Relaxed structures from a DFT study of an O vacancy near the interface of amorphous Al2O3 on amorphous In3GaZn2O8

They can include metastable forms and reference structures, such as a clean host or a free molecule. Learned potentials proposed many of the starting structures, and made any amorphous part.

A periodic cell (Al52Ga10In30O157Zn20, charge +1, net moment 1 μB), relaxed in r2SCAN:
269
Lattice="11 0 0 0 11 0 0 0 26.1985" pbc="T T T"
O 7.537 9.479 0.246
O 0.316 10.059 0.204
In 8.223 3.53 0.409
O 5.522 7.16 0.587
In 2.544 3.753 0.653
Zn 6.943 0.241 0.828
Zn 3.584 0.345 0.777
O 9.209 5.194 1.002
Ga 5.718 5.28 1.046
In 3.457 7.463 1.095
O 1.31 7.731 1.147
In 9.391 9.105 1.077
O 5.977 3.206 1.161
O 3.843 5.225 1.418
In 0.078 6.032 1.417
Zn 0.035 2.43 1.635
O 9.169 2.245 1.713
O 3.26 9.678 1.734
O 3.283 2.043 1.912
Zn 1.326 9.711 1.955
O 1.024 3.99 2.268
O 5.842 0.115 2.437
O 9.439 7.493 2.405
O 0.852 0.793 2.559
O 8.841 10.525 2.565
O 6.515 5.651 2.748
Zn 8.449 5.733 2.716
In 5.321 2.126 2.799
O 3.935 7.271 3.157
Zn 4.115 5.196 3.419
Ga 10.312 0.101 3.505
Ga 2.329 1.541 3.468
Zn 8.861 2.737 3.538
O 0.561 6.518 3.614
O 0.229 9.443 3.624
In 4.283 9.466 3.558
O 7.152 1.976 3.94
O 9.431 4.515 4.014
Ga 10.185 7.74 4.117
In 7.26 10.707 4.149
O 4.699 3.533 4.212
O 6.145 8.934 4.22
O 3.55 0.383 4.269
In 0.637 4.444 4.32
Zn 2.306 7.128 4.276
O 10.033 1.508 4.61
In 6.405 6.895 4.566
O 2.643 5.297 4.823
O 1.759 2.583 4.876
O 8.532 7.136 5.008
O 2.939 8.726 5.205
Zn 1.171 9.495 5.359
In 6.315 2.885 5.63
O 8.84 10.169 5.569
O 6.845 4.998 5.68
O 10.838 8.105 5.9
Zn 4.312 0.507 6.038
O 6.351 0.505 5.993
In 8.948 5.009 6.062
In 3.148 3.883 6.17
O 0.09 4.841 6.317
O 5.146 6.926 6.259
In 9.141 1.047 6.476
Zn 1.168 1.587 6.505
O 4.519 2.374 6.618
O 8.132 2.961 6.759
In 8.867 8.417 6.833
O 1.201 10.656 6.846
Zn 0.379 6.569 7.064
In 3.865 8.253 7.095
Zn 5.851 5.478 7.311
O 10.617 1.922 7.543
O 4.3 10.302 7.605
O 2.111 2.848 7.711
O 9.347 6.446 7.662
O 1.765 7.768 7.862
O 7.148 8.762 7.963
In 6.418 10.779 8.01
O 4.164 4.716 8.068
Ga 0.9 9.475 8.191
O 8.339 0.562 8.4
In 3.98 2.554 8.693
O 10.149 9.184 8.802
O 5.935 1.713 8.948
In 7.774 2.781 8.856
O 6.816 4.849 8.928
In 0.369 3.034 9.072
O 4.355 8.009 9.194
Zn 8.641 5.607 9.263
O 9.441 3.861 9.703
Zn 2.27 7.525 9.805
In 6.535 8.103 9.834
O 1.779 9.669 9.814
In 3.904 10.109 9.81
O 3.226 1.089 9.981
In 4.799 5.233 10.034
In 9.27 0.083 10.175
O 6.032 10.128 10.249
Ga 10.138 8.071 10.344
O 10.826 1.387 10.426
O 1.809 3.754 10.367
O 8.489 7.206 10.43
Zn 1.464 0.446 10.647
O 0.518 6.933 10.613
O 4.602 3.281 10.719
O 7.952 1.694 10.898
Zn 5.96 1.8 10.959
O 3.197 6.33 11.042
O 6.002 6.514 11.176
Ga 2.958 2.756 11.54
O 9.845 9.522 11.546
In 1.423 5.345 11.809
In 9.273 2.953 11.853
O 3.686 9.479 11.937
Zn 7.862 6.427 12.187
O 2.101 1.275 12.307
In 4.478 7.467 12.318
O 10.829 4.072 12.439
Zn 5.58 10.309 12.362
O 5.33 1.139 12.638
O 7.936 4.537 12.602
O 2.85 4.09 12.81
O 6.218 8.589 12.777
O 10.04 1.434 13.336
Ga 9.934 8.965 13.326
Ga 0.858 1.415 13.609
O 8.684 7.585 13.568
In 2.499 9.49 13.656
O 0.631 8.412 13.799
O 0.988 5.707 14.008
O 3.411 7.563 14.025
Al 7.216 4.112 14.132
Al 0.098 4.231 14.144
O 5.519 3.639 14.158
Ga 5.929 1.738 14.255
Zn 3.758 4.314 14.39
O 7.683 2.424 14.486
In 7.151 8.707 14.607
O 1.368 10.964 14.614
O 1.066 2.878 14.71
O 6.523 10.713 14.757
O 9.415 9.944 14.853
Al 0.763 7.095 14.988
In 9.149 1.114 15.235
O 7.257 5.566 15.241
O 9.767 4.466 15.262
Al 8.933 5.915 15.837
Al 3.675 7.651 15.848
O 3.112 9.403 15.751
O 4.088 5.759 15.872
O 10.18 7.223 15.894
O 5.677 7.678 15.924
O 5.201 1.525 16.018
O 1.958 6.9 16.249
O 3.062 3.52 16.292
Al 5.801 5.844 16.34
Al 9.783 8.95 16.329
Al 1.851 10.518 16.308
Al 6.217 0.133 16.438
Al 1.322 2.638 16.463
O 10.432 2.13 16.657
Al 2.47 5.223 16.698
O 8.071 8.572 16.657
O 7.848 0.68 16.917
O 2.062 1.141 16.947
Al 4.547 2.829 17.009
O 0.808 4.345 17.047
O 0.306 9.703 16.954
Al 10.065 3.807 17.138
O 5.786 4.123 17.17
O 8.752 5.009 17.422
O 5.533 9.841 17.406
Al 6.537 8.268 17.5
O 6.625 6.376 17.946
O 3.916 7.764 17.872
Al 7.2 4.478 18.157
Al 4.107 9.427 18.349
O 2.589 10.242 18.255
Al 7.835 1.367 18.532
O 4.146 2.073 18.536
O 2.692 5.324 18.459
Al 0.838 9.608 18.701
Al 2.478 1.134 18.785
O 1.387 2.632 18.872
O 9.919 3.412 18.987
Al 2.774 6.993 18.966
Al 1.317 4.408 19.147
O 1.322 7.949 19.125
O 6.386 0.595 19.198
O 6.814 8.53 19.264
O 10.163 9.076 19.302
O 9.275 0.89 19.421
O 0.064 5.637 19.413
O 0.761 0.256 19.519
Al 10.801 1.905 19.497
Al 7.21 6.812 19.696
O 7.467 4.71 19.886
Al 9.431 4.944 19.913
O 8.944 6.733 19.913
Al 10.674 7.375 19.86
Al 5.005 1.552 20.039
O 4.513 9.37 20.148
Al 6.336 9.991 20.324
Al 9.442 10.335 20.272
O 3.282 0.879 20.469
O 3.424 6.804 20.593
O 1.887 4.338 20.938
O 5.923 6.395 20.865
O 5.872 2.837 21.007
O 7.934 10.22 21.081
O 0.38 1.953 21.251
Al 6.103 4.639 21.347
Al 4.825 7.774 21.329
Al 0.914 0.234 21.441
O 5.522 0.367 21.425
O 1.994 9.819 21.504
Al 3.733 10.437 21.527
O 9.83 4.601 21.604
O 0.128 7.392 21.581
Al 2.951 5.538 21.717
O 10.378 10.435 21.734
O 6.156 8.79 21.982
Al 1.338 3.109 22.095
O 4.354 4.586 22.247
Al 6.479 1.674 22.335
Al 1.645 8.177 22.378
Al 0.083 5.762 22.524
O 3.594 8.366 22.567
O 8.137 2.303 22.698
Al 7.524 9.597 22.682
O 7.157 4.869 22.832
O 1.863 6.346 22.837
O 2.721 2.426 23.016
Al 8.794 4.11 22.972
O 0.615 4.076 23.336
O 3.926 10.921 23.324
O 0.977 0.435 23.413
Al 10.421 10.031 23.431
Al 4.11 3.39 23.532
O 8.951 8.919 23.479
O 6.992 0.101 23.579
O 5.546 2.372 23.71
O 9.755 5.897 23.726
O 0.696 8.814 23.846
Al 2.6 0.873 23.89
O 4.971 6.5 23.991
Al 6.496 5.782 24.225
Al 4.098 7.957 24.202
Al 8.523 1.533 24.276
Al 9.2 7.386 24.414
Al 5.37 10.831 24.368
O 9.803 0.34 24.579
O 9.316 3.37 24.601
O 7.505 7.125 24.84
O 5.344 9.124 24.826
Al 0.044 3.852 24.973
O 3.968 3.393 25.31
O 2.771 8.059 25.336
Al 0.488 0.611 25.387
O 2.302 0.616 25.565
Al 5.652 2.594 25.61
O 6.526 4.615 25.561
Al 0.975 8.404 25.614
O 7.43 1.797 25.663
O 10.226 7.754 25.793
Al 6.505 8.225 25.826
O 5.155 0.777 25.856
O 0.427 2.338 25.869
O 0.987 4.964 25.965

A periodic cell (Al52Ga10In30O157Zn20), relaxed in r2SCAN:
269
Lattice="11 0 0 0 11 0 0 0 26.1985" pbc="T T T"
O 0.321 9.989 0.162
O 7.528 9.421 0.263
In 8.185 3.49 0.398
O 5.388 7.072 0.376
In 2.511 3.688 0.634
Zn 6.975 0.222 0.817
Zn 3.601 0.293 0.761
O 9.128 5.189 0.933
Ga 5.662 5.224 0.995
O 5.979 3.178 1.123
In 3.395 7.403 1.132
In 9.388 9.059 1.113
O 1.27 7.665 1.157
O 3.8 5.167 1.401
In 0.04 5.946 1.423
Zn 0.032 2.309 1.634
O 9.159 2.214 1.668
O 3.243 9.632 1.719
O 3.266 1.996 1.871
Zn 1.306 9.702 1.954
O 0.972 3.925 2.24
O 5.848 0.1 2.389
O 9.427 7.426 2.4
O 8.846 10.519 2.545
O 0.842 0.715 2.594
O 6.468 5.675 2.666
Zn 8.402 5.695 2.689
In 5.305 2.096 2.788
O 3.964 7.234 3.146
Zn 4.153 5.183 3.414
Ga 2.333 1.495 3.452
Zn 8.878 2.724 3.501
In 4.29 9.46 3.541
Ga 10.265 0.018 3.63
O 0.576 6.458 3.594
O 0.208 9.373 3.596
O 7.155 1.978 3.899
O 9.416 4.518 3.982
Ga 10.2 7.671 4.103
In 7.261 10.718 4.128
O 3.648 0.419 4.234
O 4.721 3.517 4.192
O 6.162 8.941 4.189
In 0.64 4.394 4.318
Zn 2.322 7.092 4.284
O 10.049 1.547 4.596
In 6.409 6.905 4.568
O 2.652 5.264 4.797
O 1.795 2.56 4.851
O 8.537 7.141 5.003
O 2.962 8.723 5.144
Zn 1.18 9.448 5.326
O 8.957 10.212 5.458
In 6.358 2.905 5.61
O 6.84 5.017 5.67
O 10.873 8.061 5.869
Zn 4.366 0.549 6.032
O 6.446 0.545 6.005
In 8.955 5.035 6.046
In 3.188 3.875 6.157
O 0.096 4.815 6.319
O 5.142 6.945 6.254
In 9.111 1.082 6.471
Zn 1.229 1.536 6.461
O 4.585 2.402 6.645
O 8.166 3.016 6.787
In 8.924 8.457 6.804
O 1.339 10.62 6.79
Zn 0.413 6.555 7.08
In 3.883 8.317 7.066
Zn 5.849 5.504 7.317
O 10.686 1.763 7.533
O 9.376 6.472 7.635
O 4.339 10.369 7.608
O 2.139 2.83 7.672
O 1.811 7.793 7.825
O 7.178 8.842 7.875
In 6.444 10.859 8.048
O 4.183 4.729 8.114
Ga 0.937 9.497 8.162
O 8.353 0.654 8.45
In 3.989 2.604 8.73
O 10.183 9.202 8.737
In 7.766 2.835 8.897
In 0.358 3.017 8.967
O 6.839 4.915 8.963
O 5.922 1.761 9.053
Zn 8.694 5.651 9.235
O 4.375 8.075 9.17
O 9.511 3.921 9.704
In 6.564 8.117 9.717
Zn 2.385 7.61 9.767
O 1.81 9.731 9.792
In 3.93 10.19 9.81
O 3.212 1.168 10.059
In 4.875 5.279 10.069
O 6.082 10.127 10.25
In 9.206 0.169 10.299
O 1.82 3.672 10.292
Ga 10.182 8.123 10.286
O 8.536 7.246 10.407
O 10.8 1.481 10.483
O 0.593 6.985 10.471
Zn 1.411 0.466 10.64
O 4.588 3.354 10.833
O 7.968 1.863 10.966
Zn 5.998 1.984 11.108
O 3.281 6.393 11.063
O 6.041 6.633 11.223
In 1.483 5.349 11.489
Ga 2.927 2.707 11.553
O 9.91 9.487 11.596
In 9.393 3.125 11.848
O 3.764 9.527 11.945
Zn 7.857 6.452 12.1
Zn 5.685 10.358 12.242
O 2.074 1.206 12.358
In 4.563 7.559 12.391
O 10.839 4.513 12.486
O 7.931 4.582 12.604
O 5.426 1.14 12.751
O 2.627 4.081 12.808
O 6.339 8.718 12.954
O 9.999 1.535 13.317
Ga 10.026 8.861 13.338
Ga 0.801 1.352 13.638
O 8.805 7.381 13.63
In 2.55 9.574 13.661
O 0.726 8.27 13.768
O 5.432 3.679 14.109
Al 7.112 4.167 14.09
Al 0.392 4.334 14.114
O 3.459 7.682 14.075
Zn 3.67 4.342 14.346
Ga 5.928 1.75 14.412
O 7.647 2.58 14.606
O 1.081 2.836 14.676
O 1.271 10.9 14.663
O 1.437 5.552 14.773
In 7.148 9.059 14.775
O 9.401 9.877 14.802
Al 8.975 6.266 15.03
O 6.744 0.048 15.123
O 9.867 4.725 15.057
In 9.054 1.15 15.194
O 7.262 5.637 15.186
Al 0.903 7.181 15.159
O 4.086 5.889 15.845
O 3.222 9.56 15.763
O 10.22 7.308 15.864
Al 3.733 7.792 15.908
O 5.709 7.838 15.98
O 5.178 1.657 16.156
O 3.005 3.599 16.257
Al 5.799 5.96 16.273
Al 1.275 2.661 16.449
Al 9.8 9 16.378
Al 1.865 10.535 16.369
O 10.39 2.291 16.515
Al 2.379 5.355 16.537
O 2.043 7.206 16.47
Al 10.038 4.003 16.705
O 8.088 8.722 16.742
Al 6.381 0.556 16.924
O 1.986 1.171 17.003
O 0.326 9.698 17.009
O 8.156 0.87 17.066
Al 4.451 2.959 17.074
O 5.723 4.228 17.131
O 0.767 4.352 17.089
O 8.735 4.663 17.595
Al 6.545 8.366 17.566
O 5.659 10.061 17.663
O 6.662 6.431 17.908
O 4.071 7.831 17.957
Al 7.095 4.661 18.085
O 2.583 10.214 18.259
O 2.686 5.338 18.383
Al 4.157 9.506 18.428
O 3.943 2.222 18.601
O 6.47 1.59 18.667
Al 8.246 1.621 18.659
Al 0.883 9.49 18.756
Al 2.401 1.135 18.852
O 1.175 2.583 18.953
Al 1.34 4.36 19.047
Al 2.915 6.966 19
O 1.382 7.81 19.19
O 9.38 2.926 19.292
O 6.8 8.456 19.328
O 10.211 8.879 19.289
O 10.955 5.392 19.368
O 9.29 0.548 19.54
O 0.786 0.171 19.583
Al 10.713 1.738 19.649
Al 7.192 6.758 19.717
O 7.293 4.64 19.828
Al 9.289 4.729 19.802
Al 10.666 7.165 19.809
Al 5.075 1.64 19.908
O 8.911 6.579 19.857
O 4.491 9.361 20.195
Al 9.408 10.014 20.322
O 3.366 0.777 20.462
Al 6.267 9.658 20.554
O 3.499 6.693 20.682
O 1.881 4.235 20.89
O 5.932 0.397 21.008
O 5.992 6.356 20.966
O 5.781 2.842 21.074
O 7.944 9.792 21.147
Al 6.093 4.583 21.338
O 0.311 1.824 21.358
O 1.859 9.672 21.43
Al 0.817 0.106 21.493
O 0.055 7.255 21.547
Al 3.559 10.231 21.459
O 9.748 4.534 21.556
Al 2.887 5.419 21.715
Al 4.842 7.436 21.809
O 10.317 10.27 21.79
Al 1.309 3.031 22.062
Al 6.523 1.619 22.239
O 6.03 8.756 22.156
O 4.314 4.548 22.315
Al 1.555 8.051 22.369
Al 10.998 5.657 22.481
O 3.453 8.386 22.624
O 8.143 2.261 22.676
O 7.125 4.798 22.834
O 1.797 6.243 22.814
Al 7.512 9.47 22.799
O 2.681 2.339 22.982
Al 8.772 4.064 22.967
O 4.001 10.908 23.143
O 0.563 3.994 23.294
O 1.003 0.276 23.402
O 6.995 0.041 23.52
Al 4.098 3.255 23.487
Al 10.38 9.908 23.489
O 5.024 6.692 23.592
O 8.923 8.819 23.604
O 5.52 2.206 23.665
O 9.686 5.798 23.715
Al 2.628 0.768 23.815
O 0.645 8.676 23.853
Al 6.421 5.767 24.153
Al 4.045 8.029 24.249
Al 8.549 1.51 24.258
Al 5.377 10.872 24.31
Al 9.162 7.261 24.482
O 9.813 0.295 24.558
O 9.312 3.295 24.596
O 7.431 7.074 24.831
O 5.309 9.162 24.847
Al 0.044 3.76 24.953
Al 0.531 0.526 25.349
O 3.941 3.316 25.259
O 2.733 7.97 25.357
O 2.356 0.493 25.49
O 6.377 4.579 25.459
O 7.419 1.758 25.621
Al 5.631 2.554 25.577
Al 0.937 8.311 25.632
O 5.147 0.75 25.831
O 0.478 2.25 25.84
O 10.196 7.661 25.832
Al 6.468 8.214 25.827
O 0.951 4.899 25.937

A periodic cell (Al52Ga10In30O157Zn20, charge +2), relaxed in r2SCAN:
269
Lattice="11 0 0 0 11 0 0 0 26.1985" pbc="T T T"
O 0.295 10.012 0.216
O 7.516 9.432 0.29
In 8.207 3.497 0.408
O 5.421 7.088 0.382
In 2.513 3.742 0.653
Zn 6.911 0.209 0.831
Zn 3.554 0.337 0.782
O 9.145 5.191 0.983
Ga 5.684 5.257 1
In 3.426 7.441 1.112
O 1.294 7.692 1.147
In 9.384 9.078 1.101
O 5.986 3.231 1.155
O 3.818 5.209 1.413
In 0.043 5.998 1.434
O 9.169 2.236 1.716
Zn 0.034 2.409 1.653
O 3.253 9.662 1.736
O 3.289 2.047 1.902
Zn 1.319 9.688 1.956
O 0.993 3.995 2.274
O 9.45 7.46 2.42
O 5.843 0.122 2.452
O 0.863 0.773 2.561
O 8.851 10.516 2.571
O 6.477 5.713 2.698
Zn 8.414 5.725 2.713
In 5.325 2.134 2.803
O 3.969 7.276 3.147
Zn 4.155 5.216 3.403
Ga 10.317 0.086 3.524
Ga 2.341 1.532 3.452
Zn 8.886 2.758 3.534
O 0.585 6.523 3.638
O 0.234 9.429 3.622
In 4.301 9.49 3.553
O 7.168 2 3.924
O 9.438 4.544 4.017
Ga 10.199 7.734 4.132
In 7.279 10.724 4.149
O 4.725 3.555 4.212
O 6.165 8.955 4.208
O 3.598 0.42 4.267
In 0.655 4.457 4.341
Zn 2.341 7.138 4.287
O 10.051 1.524 4.596
In 6.413 6.927 4.577
O 1.787 2.597 4.842
O 2.671 5.309 4.813
O 8.54 7.162 5.027
O 2.996 8.736 5.195
Zn 1.209 9.468 5.341
O 8.882 10.184 5.55
In 6.374 2.913 5.627
O 6.85 5.031 5.677
O 10.86 8.119 5.909
Zn 4.361 0.545 6.043
O 6.417 0.538 6.005
In 3.225 3.871 6.103
In 8.964 5.067 6.061
O 5.21 7.012 6.312
Zn 1.246 1.542 6.435
O 0.109 4.841 6.358
In 9.141 1.07 6.457
O 4.597 2.409 6.629
O 8.201 3.015 6.758
O 1.364 10.64 6.806
In 8.883 8.464 6.852
Zn 0.422 6.6 7.071
In 3.923 8.35 7.126
Zn 5.872 5.521 7.32
O 10.71 1.76 7.525
O 2.171 2.846 7.626
O 4.331 10.389 7.636
O 9.39 6.503 7.654
O 1.83 7.82 7.848
In 6.441 10.84 8.046
O 4.21 4.759 8.101
O 7.212 8.832 8.056
Ga 0.975 9.53 8.182
O 8.364 0.633 8.395
In 4.011 2.63 8.7
O 10.217 9.273 8.8
In 7.801 2.833 8.857
In 0.409 3.071 8.886
O 6.883 4.88 8.926
O 5.956 1.795 8.962
Zn 8.674 5.685 9.243
O 4.394 8.154 9.274
O 9.547 3.937 9.614
Zn 2.401 7.614 9.773
O 1.839 9.755 9.815
In 3.968 10.226 9.909
O 3.228 1.196 10.042
In 6.598 8.277 9.983
In 4.932 5.244 10.059
In 9.293 0.136 10.167
O 1.848 3.679 10.243
Ga 10.217 8.137 10.319
O 6.082 10.319 10.251
O 10.82 1.508 10.426
O 8.569 7.278 10.422
O 0.615 6.996 10.508
Zn 1.427 0.487 10.64
O 4.645 3.322 10.764
O 8.022 1.783 10.876
Zn 6.035 1.799 10.988
O 3.285 6.356 11.017
O 6.076 6.567 11.188
Ga 2.99 2.679 11.498
In 1.493 5.311 11.495
O 9.95 9.569 11.557
In 9.506 3.03 11.675
O 3.729 9.604 12.047
Zn 7.932 6.402 12.111
O 2.058 1.246 12.326
In 4.516 7.556 12.3
O 8.039 4.501 12.449
O 10.893 4.387 12.451
O 2.7 4.049 12.726
O 6.25 8.703 12.654
O 5.308 1.414 12.754
Zn 5.529 10.499 12.805
O 10.006 1.545 13.292
Ga 9.951 8.93 13.32
O 8.694 7.571 13.517
Ga 0.818 1.332 13.629
In 2.445 9.417 13.672
O 0.616 8.211 13.78
O 3.41 7.515 14.014
Al 0.197 4.24 14.152
Al 7.942 4.245 14.154
Ga 5.772 2.343 14.254
Zn 3.429 4.548 14.315
O 5.398 4.172 14.39
O 7.603 2.568 14.546
In 7.107 8.548 14.56
O 6.459 10.548 14.647
O 1.25 10.852 14.619
O 0.993 2.792 14.72
O 1.285 5.445 14.768
O 9.442 9.947 14.833
O 9.609 4.574 14.885
In 9.047 1.107 15.132
Al 0.805 7.091 15.145
O 7.37 5.634 15.185
Al 5.641 5.459 15.729
O 3.136 9.426 15.719
O 5.65 7.499 15.838
O 5.124 1.636 15.905
O 3.895 5.758 15.87
Al 8.979 5.92 15.902
Al 3.683 7.644 15.899
O 10.186 7.208 15.955
Al 6.054 0.138 16.223
Al 9.739 8.945 16.324
Al 1.807 10.458 16.333
O 2.925 3.519 16.366
O 1.949 7.125 16.45
Al 1.262 2.618 16.474
O 10.276 2.099 16.606
Al 2.252 5.28 16.622
O 8.026 8.544 16.609
O 7.676 0.727 16.802
O 1.955 1.097 16.96
Al 4.437 2.861 17.035
O 0.263 9.64 16.996
O 5.762 4.143 17.141
O 0.632 4.274 17.118
O 8.708 4.852 17.343
O 5.5 9.843 17.282
Al 9.991 3.632 17.399
Al 6.455 8.19 17.443
O 4.034 7.76 17.918
Al 7.07 4.8 18.118
O 6.731 6.5 18.109
O 2.549 10.175 18.216
Al 4.127 9.453 18.338
O 2.601 5.325 18.427
Al 7.818 0.861 18.493
O 4.092 2.007 18.538
Al 0.848 9.477 18.733
Al 2.404 1.064 18.802
O 1.283 2.57 18.901
Al 2.897 6.953 19.022
O 9.717 3.192 19.101
O 6.324 0.581 19.237
Al 1.309 4.36 19.159
O 1.373 7.832 19.224
O 6.86 8.685 19.214
O 9.281 0.632 19.338
O 10.17 8.911 19.336
O 10.94 5.467 19.417
O 0.745 0.163 19.536
Al 10.749 1.768 19.554
O 7.438 4.424 19.799
Al 7.229 7.04 19.767
Al 10.676 7.22 19.888
Al 9.308 4.805 19.997
O 8.897 6.625 20.015
Al 4.913 1.482 20.085
O 4.489 9.498 20.075
Al 9.419 10.135 20.318
Al 6.249 9.947 20.393
O 3.2 0.831 20.513
O 3.554 6.682 20.67
O 1.863 4.258 20.941
O 6.064 6.304 20.894
O 5.801 2.767 21.029
O 7.899 10.195 21.116
O 0.314 1.862 21.286
Al 6.182 4.53 21.27
Al 0.891 0.151 21.451
O 5.498 0.324 21.479
O 1.921 9.717 21.479
Al 3.672 10.282 21.533
O 0.1 7.274 21.608
O 9.802 4.498 21.657
Al 2.933 5.432 21.734
Al 4.939 7.419 21.773
O 10.354 10.346 21.753
O 6.164 8.723 21.961
Al 1.291 3.031 22.099
Al 6.455 1.626 22.33
O 4.342 4.518 22.305
Al 1.612 8.102 22.378
Al 0.067 5.683 22.568
O 3.563 8.416 22.562
O 8.105 2.242 22.717
Al 7.509 9.557 22.716
O 7.151 4.784 22.811
O 1.873 6.287 22.846
O 2.67 2.344 23.016
Al 8.767 4.019 23.015
O 3.886 10.859 23.339
O 0.937 0.342 23.421
O 0.612 4.018 23.352
Al 4.072 3.28 23.526
O 8.935 8.868 23.499
Al 10.415 9.979 23.46
O 7.007 0.058 23.622
O 5.074 6.704 23.556
O 5.497 2.243 23.729
O 9.744 5.833 23.768
Al 2.553 0.796 23.893
O 0.671 8.732 23.855
Al 6.46 5.768 24.133
Al 4.077 8.046 24.21
Al 8.463 1.434 24.287
Al 9.185 7.331 24.431
Al 5.345 10.88 24.365
O 9.778 0.286 24.607
O 9.296 3.31 24.626
O 7.466 7.088 24.808
O 5.352 9.152 24.822
Al 0.019 3.81 24.986
O 3.929 3.351 25.301
O 2.762 8.008 25.336
Al 0.455 0.572 25.42
O 6.393 4.598 25.463
O 2.267 0.562 25.572
Al 5.623 2.589 25.615
Al 0.949 8.349 25.623
O 7.396 1.772 25.678
O 10.194 7.715 25.815
Al 6.501 8.214 25.805
O 5.132 0.767 25.892
O 0.42 2.304 25.885
O 0.95 4.941 25.968
